Relaxed structures: amorphous SiO2/HfO2 with an oxide layer of 50% Ho and 50% Mo

Each slab has the added oxide between SiO2 below and HfO2 above. Learned potentials melted, quenched and relaxed it. DFT then relaxed only its middle, for up to 12 steps.

A slab (Hf24Ho4Mo4O114Si24), relaxed in r2SCAN:
170
Lattice="10.5 0 0 0 10.5 0 0 0 30" pbc="T T F"
O 7.79 6.24 5.216
O 10.41 6.859 5.206
O 4.939 6.402 5.268
O 6.233 4.165 5.441
O 9.533 4.225 5.547
O 2.525 7.428 5.591
O 0.733 9.463 5.578
O 2.498 0.951 5.756
O 7.831 2.153 5.838
Si 6.339 5.727 5.771
Si 9.263 5.832 5.799
O 10.414 1.648 5.863
Si 0.988 7.881 5.927
O 5.089 1.95 6
Si 1.001 0.464 6.204
Si 6.422 2.822 6.309
Si 9.294 2.764 6.272
Si 3.802 6.824 6.383
Si 3.625 1.691 6.668
O 2.949 3.075 7.155
O 4.55 7.909 7.348
O 3.467 5.588 7.417
O 6.349 5.993 7.378
O 9.305 6.053 7.423
O 0.857 7.606 7.529
O 0.977 0.293 7.81
O 1.061 4.887 7.766
O 3.947 0.714 7.901
O 9.174 3.035 7.896
O 6.599 3.22 7.896
O 7.126 8.416 7.853
Si 2.572 4.368 8.029
Si 5.906 7.375 8.083
Si 0.24 6.236 8.159
O 9.079 9.995 8.541
O 6.504 0.295 8.646
Si 7.905 3.385 8.873
Si 7.565 9.588 8.872
Si 0.055 10.462 9.064
Si 4.952 0.51 9.184
O 2.736 4.076 9.597
O 5.641 7.048 9.618
O 7.996 4.791 9.694
O 0.036 6.488 9.718
O 0.745 9.297 9.937
O 4.441 9.645 9.928
O 0.059 1.294 9.979
O 7.951 2.28 10.04
O 4.989 1.605 10.419
O 7.392 8.877 10.375
Si 6.404 7.668 10.888
Si 2.424 4.122 11.204
Si 8.043 5.144 11.28
Si 0.251 6.339 11.309
Si 0.435 1.595 11.528
Si 1.124 9.154 11.502
Si 4.183 9.256 11.497
Si 8.011 2.273 11.647
O 1.581 2.742 11.601
O 1.522 5.426 11.566
O 7.115 6.411 11.609
O 2.677 8.765 11.705
O 9.488 5.487 11.862
O 5.26 8.121 11.925
Si 5.366 1.328 12.031
O 3.761 4.411 11.99
O 0.318 7.818 11.998
O 7.005 1.113 12.088
O 7.445 3.816 12.097
O 0.83 0.126 12.172
O 9.524 2.113 12.188
O 4.52 0.013 12.43
O 5.111 2.385 13.167
Ho 5.309 4.404 13.331
O 6.757 5.871 14.289
O 7.184 10.431 14.842
O 5.299 4.357 15.624
O 1.715 7.679 15.805
O 4.843 9.187 15.786
O 2.055 2.345 15.971
Mo 6.907 5.619 16.048
Mo 6.033 10.432 16.076
O 8.655 5.671 16.25
O 5.332 1.573 16.476
O 6.487 7.2 16.838
Hf 4.941 3.325 17.324
O 10.388 9.189 17.282
O 10.404 1.47 17.394
Mo 1.244 2.617 17.437
Mo 1.432 8.141 17.399
O 0.279 4.131 17.469
Ho 8.619 7.852 17.574
O 6.837 9.813 17.59
O 6.57 4.547 17.687
Ho 4.507 7.9 17.675
O 2.841 9.392 17.659
O 3.147 3.923 17.808
O 0.031 6.817 17.99
O 2.636 6.825 18.26
O 1.888 1.604 19.027
Ho 10.137 0.124 19.121
Hf 10.101 5.199 19.173
O 8.254 6.437 19.201
O 5.048 6.336 19.32
O 4.946 1.035 19.384
O 8.215 1.177 19.391
O 8.461 9.035 19.423
O 5.051 3.751 19.47
O 8.516 3.934 19.543
O 4.873 9.008 19.483
Hf 3.3 5.087 19.596
O 1.393 9.248 19.628
O 1.391 4.356 19.761
Hf 6.76 5.083 19.792
Hf 3.183 10.421 19.753
Hf 6.708 10.43 19.799
O 10.351 6.598 20.731
O 10.341 1.427 20.871
Hf 4.934 2.395 21.043
Hf 8.519 2.484 20.99
Hf 1.407 2.703 21.025
O 3.074 6.65 20.98
Hf 4.939 7.665 21.038
Hf 8.519 7.734 20.998
Hf 1.376 7.898 21.095
O 3.121 1.344 21.214
O 6.72 6.578 21.235
O 6.657 1.314 21.315
O 3.315 3.907 21.384
O 6.7 3.851 21.448
O 6.703 9.102 21.408
O 10.171 3.819 21.548
O 3.244 9.159 21.461
O 10.125 9.01 21.558
O 1.448 2.703 23.131
O 4.946 2.702 23.131
O 8.447 2.702 23.133
O 1.445 7.952 23.133
O 4.948 7.952 23.135
O 8.447 7.952 23.135
O 1.451 5.228 23.325
O 4.947 5.227 23.328
O 8.448 5.225 23.331
O 1.448 10.478 23.327
O 4.95 10.477 23.327
O 8.447 10.476 23.332
Hf 3.198 4.113 23.616
Hf 6.697 4.114 23.616
Hf 10.199 4.114 23.616
Hf 3.198 9.364 23.616
Hf 6.698 9.363 23.621
Hf 10.198 9.363 23.619
Hf 1.449 1.45 24.714
Hf 4.949 1.448 24.715
Hf 8.448 1.448 24.716
Hf 1.45 6.697 24.715
Hf 4.947 6.698 24.717
Hf 8.449 6.698 24.717
O 3.199 0.301 25.141
O 6.697 0.301 25.146
O 10.199 0.301 25.142
O 3.198 2.741 25.088
O 6.694 2.74 25.087
O 10.199 2.74 25.085
O 10.201 5.548 25.14
O 3.199 5.55 25.143
O 6.696 5.551 25.141
O 3.194 7.991 25.086
O 6.697 7.99 25.092
O 10.198 7.988 25.089

A slab (Hf24Ho4Mo4O114Si24), relaxed in r2SCAN:
170
Lattice="10.5 0 0 0 10.5 0 0 0 30" pbc="T T F"
O 7.074 5.351 5.295
O 8.519 3.264 5.365
O 4.987 6.878 5.455
O 9.658 9.838 5.486
O 0.181 1.954 5.634
O 0.359 4.674 5.646
O 5.812 2.971 5.733
O 2.232 6.563 5.724
O 10.15 7.222 5.657
O 7.643 7.976 5.735
O 3.707 4.437 5.769
Si 6.57 6.749 5.945
Si 7.146 3.866 5.963
Si 9.993 3.36 6.057
Si 3.713 6.039 6.117
Si 0.732 6.16 6.226
Si 9.18 8.419 6.162
Si 0.029 0.477 6.285
O 3.584 1.677 6.378
Si 4.358 3.107 6.466
O 1.559 10.446 6.494
Si 2.772 0.63 7.336
O 6.54 6.491 7.533
O 7.267 3.893 7.588
O 9.779 0.637 7.73
O 9.819 3.483 7.668
O 3.912 6.239 7.721
O 9.44 8.628 7.781
O 0.684 6.24 7.856
O 3.672 9.899 7.938
O 4.418 3.445 8.037
Si 8.556 4.02 8.543
Si 5.299 6.483 8.545
O 2.139 1.494 8.564
Si 9.726 9.904 8.806
O 8.817 5.601 8.866
Si 10.392 5.915 9.24
O 5.186 7.959 9.195
Si 4.092 9.146 9.326
O 0.698 10.018 9.532
Si 4.48 3.898 9.571
O 5.46 5.229 9.593
Si 1.402 0.962 9.88
O 8.585 3.306 9.99
O 2.797 8.428 10.014
O 8.675 10.112 10.048
O 0.314 7.212 10.117
O 3.102 4.451 10.241
O 0.301 4.645 10.213
O 4.798 10.326 10.168
O 0.272 1.974 10.314
O 4.822 2.533 10.385
Si 10.028 3.309 10.801
Si 1.613 7.776 10.896
O 2.596 0.943 10.95
Si 4.233 1.123 10.97
Si 8.406 0.035 11.632
Si 2.833 4.94 11.761
O 2.316 6.544 11.768
O 7.866 1.547 11.864
O 1.031 8.733 12.012
O 7.371 9.498 12.301
O 9.923 3.153 12.401
O 9.783 0.005 12.515
O 4.621 0.972 12.485
O 4.223 5.357 12.544
O 2.029 3.938 12.659
O 5.824 7.54 13.017
O 3.445 8.77 12.992
Si 0.581 9.779 13.105
Mo 4.09 7.13 13.238
Mo 8.017 2.83 13.33
O 1.692 0.396 13.525
O 8.104 4.571 13.544
O 6.289 2.714 13.709
Si 6.744 8.844 13.659
Ho 1.213 2.565 14.031
Hf 3.877 0.183 14.09
O 5.663 9.804 14.385
O 0.314 8.991 14.54
O 7.766 8.052 14.555
O 3.507 2.095 14.735
O 8.777 2.074 14.715
O 3.782 6.887 14.903
Ho 7.837 6.051 15.315
O 10.132 6.216 15.337
Hf 5.121 3.252 15.358
O 5.798 5.146 15.491
O 0.837 3.686 15.833
O 2.823 9.928 15.834
O 0.386 1.009 15.921
Mo 1.068 9.904 15.984
O 6.292 2.099 16.41
Mo 0.408 5.264 16.559
O 2.007 5.947 16.649
O 8.832 4.236 16.744
Ho 8.584 1.611 17.02
Ho 4.318 6.086 17.072
O 4.301 3.731 17.192
O 7.969 7.026 17.266
O 4.724 8.108 17.523
O 0.667 9.254 17.538
O 8.29 9.906 17.515
Si 8.062 8.404 18.087
O 4.51 0.848 18.35
Hf 5.483 2.591 18.32
O 10.308 5.703 18.34
O 10.226 1.28 18.59
O 7.484 2.727 18.618
Hf 8.226 4.648 18.587
O 6.269 5.322 18.708
Hf 4.972 9.407 18.916
O 3.16 6.082 19.042
O 9.294 8.156 19.173
O 6.831 8.411 19.188
O 2.988 9.45 19.42
Hf 10.317 9.898 19.543
O 4.296 2.883 19.936
O 9.461 3.871 19.975
Hf 3.189 1.067 20.167
O 1.746 2.872 20.154
Hf 3.076 4.434 20.249
Hf 10.199 6.584 20.21
Hf 6.276 6.67 20.265
Hf 10.311 2.19 20.383
Hf 2.843 7.617 20.374
O 0.896 8.197 20.376
O 8.237 6.019 20.526
O 4.796 8.029 20.503
O 8.988 0.325 20.644
O 1.246 0.402 20.746
O 4.795 0.229 20.84
O 1.441 5.636 20.838
O 4.781 5.405 20.897
O 3.101 1.602 22.424
O 6.606 1.599 22.423
O 10.104 1.602 22.427
O 6.606 6.849 22.42
O 3.101 6.853 22.425
O 10.107 6.85 22.42
O 3.105 4.323 22.62
O 6.604 4.322 22.613
O 10.105 4.322 22.622
O 3.103 9.574 22.622
O 6.605 9.571 22.616
O 10.104 9.573 22.617
Hf 1.353 0.189 22.909
Hf 4.855 0.187 22.906
Hf 8.355 0.188 22.907
Hf 1.355 5.438 22.909
Hf 4.855 5.437 22.904
Hf 8.355 5.436 22.903
Hf 3.104 2.85 24.009
Hf 6.604 2.851 24.006
Hf 10.104 2.851 24.013
Hf 3.103 8.101 24.01
Hf 6.605 8.099 24.006
Hf 10.104 8.1 24.006
O 1.354 1.556 24.384
O 4.854 1.554 24.378
O 8.355 1.556 24.383
O 1.355 3.999 24.436
O 4.855 3.996 24.431
O 8.351 3.999 24.433
O 1.352 6.806 24.383
O 4.856 6.803 24.379
O 8.355 6.805 24.376
O 1.351 9.248 24.434
O 4.855 9.245 24.433
O 8.353 9.247 24.434

A slab (Hf24Ho4Mo4O114Si24), relaxed in r2SCAN:
170
Lattice="10.5 0 0 0 10.5 0 0 0 30" pbc="T T F"
O 1.726 0.815 5.272
O 8.563 4.352 5.326
O 8.873 7.211 5.405
O 9.904 9.843 5.393
O 4.494 1.259 5.471
O 7.326 1.817 5.596
O 9.898 2.016 5.63
O 2.766 3.223 5.653
Si 0.227 0.651 5.934
O 5.592 3.574 5.877
O 6.58 5.995 5.934
Si 2.967 1.622 5.964
Si 8.563 2.838 6.011
Si 8.208 5.837 5.982
Si 5.797 2.002 6.139
O 1.761 5.754 6.158
Si 9.53 8.482 6.221
Si 2.728 4.519 6.607
Si 5.654 4.928 6.743
O 0.451 7.987 6.775
O 4.114 5.325 6.868
Si 1.43 6.865 7.309
O 8.553 8.902 7.434
O 0.432 0.506 7.55
O 2.876 1.287 7.559
O 8.455 3.114 7.625
O 8.64 5.703 7.553
O 5.712 1.647 7.71
O 2.737 7.598 7.939
O 2.188 3.916 8.022
O 6.353 4.644 8.189
Si 7.969 4.474 8.399
Si 1.719 0.686 8.534
O 0.811 6.047 8.561
Si 8.082 9.222 8.932
O 6.681 10.021 8.852
Si 5.957 0.94 9.113
Si 1.62 4.814 9.233
O 2.191 9.789 9.173
Si 2.786 8.322 9.391
O 1.391 1.603 9.825
O 7.973 7.85 9.792
O 9.103 10.177 9.789
O 8.343 4.529 9.947
O 4.31 8.235 9.946
O 4.627 0.643 9.99
O 6.867 1.942 10.002
O 0.55 4.145 10.215
O 2.87 5.307 10.164
O 1.884 7.638 10.59
Si 1.419 1.369 11.443
Si 2.508 6.344 11.385
Si 7.816 7.703 11.407
Si 9.224 10.371 11.394
Si 4.725 8.107 11.527
Si 4.396 0.548 11.611
Si 6.972 2.011 11.621
Si 8.281 4.658 11.556
O 6.27 7.826 11.742
O 0.227 0.308 11.79
Si 0.615 4.176 11.835
O 2.892 0.971 11.889
O 8.195 6.223 11.913
O 8.246 1.046 11.982
O 7.179 3.562 12.067
O 8.703 8.942 12.073
O 5.584 1.459 12.245
O 3.824 6.893 12.152
O 4.472 9.547 12.193
O 1.226 2.752 12.272
O 1.446 5.505 12.305
O 9.592 4.147 12.352
O 1.966 9.379 13.785
O 4.061 0.612 14.582
O 7.287 1.205 14.89
O 6.608 8.568 14.858
O 7.076 4.604 14.977
O 9.919 4.855 14.99
Mo 3.044 9.72 15.042
Ho 8.336 9.784 14.979
O 9.75 7.817 15.061
O 10.017 1.004 15.347
Ho 8.672 2.802 15.321
O 3.891 8.192 15.411
O 4.744 3.538 15.882
Mo 9.909 6.317 15.957
Ho 5.539 1.376 16.106
Mo 6.07 4.551 16.386
O 2.029 10.275 16.534
O 5.475 6.229 16.628
Hf 5.802 8.345 16.569
O 7.087 2.926 16.929
O 8.372 6.192 16.939
O 0.87 6.366 16.935
Hf 0.484 1.283 17.002
O 7.648 9.601 16.99
O 4.744 10.043 16.969
O 2.238 2.605 17.153
O 9.636 2.808 17.335
O 9.891 0.283 18.329
O 4.31 1.549 18.39
O 4.148 8.021 18.363
Hf 3.18 9.875 18.37
O 4.019 4.29 18.493
O 6.608 4.689 18.517
Ho 2.635 6.415 18.544
O 6.644 8.04 18.638
O 1.679 8.403 18.708
Mo 2.828 2.902 18.813
Hf 8.088 3.003 18.81
O 1.579 4.408 18.768
O 1.82 1.01 18.871
O 7.153 1.125 18.911
Hf 7.874 6.391 18.923
Hf 8.112 9.745 18.977
O 9.227 7.833 19.124
O 9.083 4.887 19.395
O 9.618 2.578 20.128
O 4.292 9.95 20.091
Hf 0.279 0.902 20.234
Hf 5.495 1.154 20.154
Hf 5.287 4.568 20.213
Hf 5.265 8.071 20.154
Hf 0.37 8.278 20.214
Hf 0.287 4.368 20.251
O 4.176 6.287 20.28
O 4.206 2.81 20.474
O 1.143 6.336 20.508
O 1.638 2.781 20.607
O 6.781 2.992 20.596
O 6.741 9.75 20.629
O 9.494 9.872 20.575
O 6.765 6.331 20.661
O 1.556 9.841 20.79
O 0.356 1.079 22.32
O 5.606 1.079 22.326
O 0.354 4.581 22.322
O 5.603 4.582 22.327
O 0.353 8.079 22.322
O 5.602 8.08 22.327
O 2.885 1.08 22.52
O 8.133 1.081 22.524
O 2.882 4.58 22.521
O 8.131 4.583 22.525
O 2.881 8.081 22.521
O 8.131 8.081 22.524
Hf 1.772 2.829 22.805
Hf 7.021 2.831 22.811
Hf 1.769 6.33 22.805
Hf 7.018 6.332 22.814
Hf 1.77 9.831 22.805
Hf 7.02 9.831 22.812
Hf 4.356 1.079 23.911
Hf 9.608 1.08 23.908
Hf 4.354 4.579 23.911
Hf 9.607 4.581 23.908
Hf 4.353 8.08 23.912
Hf 9.607 8.08 23.908
O 0.403 2.828 24.276
O 3.21 2.83 24.335
O 5.651 2.83 24.281
O 8.463 2.833 24.336
O 0.402 6.331 24.279
O 3.209 6.33 24.333
O 5.65 6.33 24.286
O 8.462 6.332 24.337
O 0.402 9.831 24.276
O 3.209 9.831 24.334
O 5.651 9.83 24.284
O 8.461 9.831 24.337

A slab (Hf24Ho4Mo4O114Si24), relaxed in r2SCAN:
170
Lattice="10.5 0 0 0 10.5 0 0 0 30" pbc="T T F"
O 9.453 1.031 5.301
O 2.692 1.472 5.313
O 0.976 9.902 5.293
O 3.265 4.152 5.536
O 9.105 8.671 5.5
O 3.424 9.337 5.486
O 4.354 6.725 5.559
O 8.498 3.562 5.682
Si 9.963 10.041 5.812
O 0.69 3.065 5.931
Si 2.359 10.477 5.908
O 5.934 4.643 5.971
O 8.193 6.123 6.026
Si 9.647 2.476 6.096
Si 2.338 2.895 6.063
Si 4.397 5.188 6.174
Si 4.208 8.184 6.306
Si 7.524 4.675 6.411
Si 8.807 7.499 6.633
O 5.645 8.907 6.585
O 9.979 10.101 7.435
O 2.252 0.192 7.54
O 10.143 7.243 7.496
O 2.799 2.696 7.62
O 9.347 2.107 7.659
O 3.961 5.355 7.742
O 3.351 7.867 7.659
O 7.769 8.031 7.74
O 7.481 0.161 7.786
Si 6.704 9.219 7.77
O 7.533 4.379 7.997
Si 9.003 0.622 8.216
Si 2.952 1.328 8.485
Si 3.072 6.487 8.495
O 1.5 6.109 8.628
O 4.458 0.77 8.748
Si 0.104 6.761 8.911
O 5.884 9.148 9.174
Si 7.009 4.297 9.552
O 9.895 5.492 9.605
O 5.599 5.032 9.683
O 9.24 0.534 9.792
O 2.108 1.564 9.849
O 10.492 8.067 9.829
Si 4.902 10.194 9.909
O 6.983 2.724 9.99
O 3.639 6.583 10.03
O 3.664 9.446 10.649
O 7.775 5.117 10.8
Si 5.001 6.09 10.781
O 5.62 0.604 11.015
Si 9.344 5.368 11.098
O 3.887 2.827 11.225
Si 6.586 1.849 11.324
Si 9.19 0.456 11.396
Si 2.5 2.014 11.359
O 5.972 7.203 11.38
Si 10.405 8.235 11.424
O 9.37 9.407 11.846
O 9.689 6.783 11.903
O 1.393 8.656 11.855
O 7.85 1.093 11.968
O 9.733 4.089 11.961
Si 2.785 9.534 12.025
O 10.308 1.395 12.061
O 1.582 3.134 12.118
O 2.468 0.646 12.233
O 4.793 5.173 12.165
O 6.067 2.85 12.467
Si 4.604 3.571 12.507
Si 0.064 2.883 12.642
Ho 6.88 6.521 13.192
O 3.381 9.109 13.431
O 3.821 3.353 13.843
O 10.495 2.991 14.226
O 7.014 4.642 14.302
O 0.772 5.808 14.43
O 8.65 7.037 14.605
O 5.607 7.466 14.624
O 0.491 8.685 14.643
Ho 2.072 3.955 14.884
Mo 10.339 7.111 15.149
Ho 2.302 9.891 15.102
O 1.969 1.657 15.229
O 3.449 5.673 15.23
O 7.91 1.907 15.326
Mo 7.416 3.566 15.673
Mo 4.366 7.008 15.811
Ho 10.083 1.962 16.191
O 3.197 8.245 16.204
O 8.883 4.072 16.442
O 3.735 0.377 16.646
O 3.557 3.25 16.666
Mo 2.72 1.772 16.941
O 6.146 3.615 16.93
O 0.105 7.043 16.897
O 0.922 0.33 16.985
O 1.008 3.357 16.957
O 5.192 6.53 17.323
O 9.957 1.88 18.637
O 4.716 1.75 18.813
O 7.223 1.741 18.826
O 2.083 1.812 18.78
O 9.861 5.333 18.801
O 1.905 5.419 18.79
O 7.187 8.902 18.821
O 9.904 8.881 18.771
O 1.897 8.8 18.855
O 4.704 8.946 18.855
Hf 0.62 0.004 19.009
Hf 6.033 3.422 18.98
Hf 0.58 3.718 18.972
O 6.921 5.357 18.974
Hf 0.519 7.118 19.008
Hf 5.969 7.262 19.087
Hf 5.863 0.082 19.266
O 4.378 3.832 20.111
Hf 8.609 1.851 20.318
Hf 8.477 5.336 20.324
O 4.37 6.918 20.265
Hf 3.246 8.837 20.301
Hf 8.562 8.874 20.337
Hf 3.344 1.862 20.371
Hf 3.076 5.368 20.384
O 9.681 0.131 20.545
O 9.646 3.591 20.534
O 9.628 7.096 20.527
O 1.914 0.146 20.719
O 4.427 0.114 20.704
O 1.87 3.563 20.74
O 7.141 0.081 20.831
O 7.122 3.511 20.761
O 1.844 7.112 20.801
O 7.127 7.165 20.806
O 3.027 1.853 22.459
O 8.277 1.852 22.46
O 3.026 5.346 22.457
O 8.276 5.349 22.462
O 8.274 8.85 22.459
O 3.025 8.851 22.454
O 5.748 1.847 22.648
O 0.499 1.855 22.655
O 5.748 5.344 22.653
O 0.497 5.351 22.653
O 5.747 8.846 22.651
O 0.497 8.851 22.655
Hf 1.613 0.103 22.941
Hf 6.864 0.098 22.941
Hf 1.616 3.603 22.943
Hf 6.866 3.597 22.942
Hf 1.611 7.1 22.938
Hf 6.862 7.096 22.942
Hf 4.281 1.846 24.042
Hf 9.529 1.852 24.046
Hf 4.277 5.344 24.043
Hf 9.529 5.349 24.046
Hf 4.275 8.846 24.04
Hf 9.526 8.849 24.045
O 2.983 0.098 24.414
O 8.232 0.1 24.417
O 2.985 3.601 24.418
O 8.235 3.6 24.418
O 2.981 7.101 24.41
O 8.231 7.103 24.417
O 0.174 0.102 24.466
O 5.425 0.096 24.464
O 0.177 3.603 24.471
O 5.427 3.593 24.467
O 0.173 7.099 24.467
O 5.422 7.095 24.466

A slab (Hf24Ho4Mo4O114Si24), relaxed in r2SCAN:
170
Lattice="10.5 0 0 0 10.5 0 0 0 30" pbc="T T F"
O 9.097 1.572 5.191
O 8.231 4.339 5.28
O 7.171 6.848 5.281
O 8.261 9.441 5.337
O 0.413 10.182 5.58
Si 9.341 0.075 5.842
O 3.192 10.084 5.932
Si 8.939 3.014 5.983
O 5.529 4.785 5.952
Si 7.1 5.345 5.962
Si 7.196 8.347 5.969
O 5.653 8.899 5.987
O 5.599 0.946 6.166
O 2.897 3.779 6.404
O 10.487 3.394 6.494
Si 4.717 10.113 6.552
Si 1.708 10.411 6.564
O 1.726 1.472 7.003
O 7.702 2.66 7.007
Si 4.393 4.19 7.01
Si 1.526 3.075 7.068
Si 6.295 1.896 7.304
O 9.164 0.213 7.46
O 7.541 5.536 7.521
O 7.702 8.119 7.499
O 5.116 2.912 7.706
O 1.435 9.415 7.821
O 4.138 5.215 8.243
O 4.487 10.1 8.161
O 6.744 0.899 8.495
Si 7.386 6.855 8.465
O 1.603 3.578 8.601
Si 8.28 0.438 8.78
O 5.848 6.997 8.964
O 9.037 1.618 9.523
Si 1.446 9.534 9.453
Si 4.801 5.884 9.555
O 8.537 6.998 9.601
Si 4.292 10.076 9.742
O 8.356 9.647 9.779
O 1.192 0.528 10.007
Si 1.042 4.04 10.046
O 2.927 9.201 10.003
O 0.283 8.491 10.094
Si 9.119 8.352 10.3
O 4.139 1.079 10.353
O 9.96 3.773 10.402
O 1.274 5.556 10.428
O 5.478 4.774 10.543
O 3.8 6.757 10.452
O 5.517 9.408 10.561
Si 9.246 2.39 10.91
O 1.86 2.997 10.987
Si 1.361 1.498 11.328
O 7.93 2.563 11.747
O 10.336 1.574 11.858
Ho 0.512 6.717 11.944
O 9.067 7.937 11.881
Si 4.065 1.408 11.962
Si 5.227 4.416 12.141
Si 3.723 6.92 12.07
Si 5.559 9.381 12.19
O 4.663 2.872 12.29
O 2.51 1.061 12.379
O 2.292 7.421 12.554
O 4.853 7.98 12.599
O 4.895 0.248 12.74
O 4.062 5.443 12.658
O 7.058 9.347 12.786
O 6.528 4.688 13.042
Ho 7.846 3.182 13.723
Hf 8.056 8.048 13.765
O 10.004 6.917 14.112
O 9.888 3.42 14.367
O 6.664 1.54 14.661
O 9.271 9.259 14.809
O 6.475 7.617 14.932
O 1.599 8.218 15.015
O 0.267 1.061 15.208
O 4.037 8.86 15.214
Si 0.38 2.733 15.416
O 1.889 3.332 15.397
O 3.769 6.176 15.586
Mo 0.174 7.694 15.659
Si 9.761 10.488 15.832
Mo 4.845 7.56 15.873
O 7.788 3.891 16.004
O 8.646 6.597 16.203
O 8.462 0.714 16.444
Mo 6.634 1.216 16.371
O 5.805 10.204 16.589
Ho 2.525 4.76 16.731
O 0.756 6.399 16.802
O 5.607 2.559 16.945
O 6.142 5.957 16.947
O 10.492 9.406 16.854
O 10.461 2.929 17
Mo 7.83 5.28 17.014
O 4.543 7.806 17.736
O 9.115 5.036 18.396
O 4.077 4.455 18.512
O 6.862 1.143 18.649
O 1.388 4.539 18.736
O 1.524 0.916 18.788
O 9.539 0.877 18.814
O 4.256 1.099 18.81
O 6.743 4.487 18.775
O 1.51 7.976 18.837
O 9.493 7.975 18.82
Ho 5.51 9.75 18.821
Hf 0.244 2.523 18.897
O 6.76 7.851 18.893
Hf 5.504 6.232 18.966
Hf 5.385 2.738 19.059
Hf 0.178 6.342 19.091
Hf 0.164 9.694 19.106
O 9.224 2.894 20.24
O 3.915 6.363 20.221
Hf 2.883 0.981 20.273
Hf 8.089 0.993 20.274
Hf 2.782 4.477 20.27
O 3.912 9.576 20.276
Hf 8.071 4.543 20.355
Hf 2.733 8.011 20.389
Hf 8.104 8.01 20.351
O 3.967 2.843 20.559
O 9.254 6.207 20.613
O 9.24 9.727 20.595
O 6.692 2.74 20.743
O 1.461 2.756 20.683
O 6.738 9.82 20.715
O 1.413 6.205 20.771
O 6.63 6.155 20.766
O 1.415 9.741 20.785
O 2.572 0.991 22.422
O 7.824 0.999 22.429
O 2.574 4.495 22.424
O 7.824 4.489 22.429
O 2.573 7.993 22.427
O 7.823 7.993 22.428
O 0.045 0.993 22.618
O 5.296 0.994 22.618
O 0.046 4.495 22.62
O 5.296 4.492 22.622
O 0.045 7.994 22.622
O 5.297 7.993 22.623
Hf 1.16 2.744 22.904
Hf 6.413 2.743 22.914
Hf 1.161 6.244 22.91
Hf 6.41 6.242 22.912
Hf 1.161 9.744 22.908
Hf 6.41 9.745 22.91
Hf 3.824 0.992 24.008
Hf 9.076 0.993 24.012
Hf 3.824 4.491 24.01
Hf 9.076 4.492 24.013
Hf 3.825 7.992 24.011
Hf 9.075 7.993 24.012
O 2.53 2.744 24.378
O 4.971 2.741 24.436
O 7.781 2.746 24.392
O 10.224 2.742 24.433
O 2.53 6.244 24.385
O 4.972 6.242 24.436
O 7.781 6.245 24.385
O 10.222 6.243 24.436
O 2.53 9.747 24.383
O 4.971 9.743 24.433
O 7.781 9.747 24.383
O 10.222 9.743 24.436
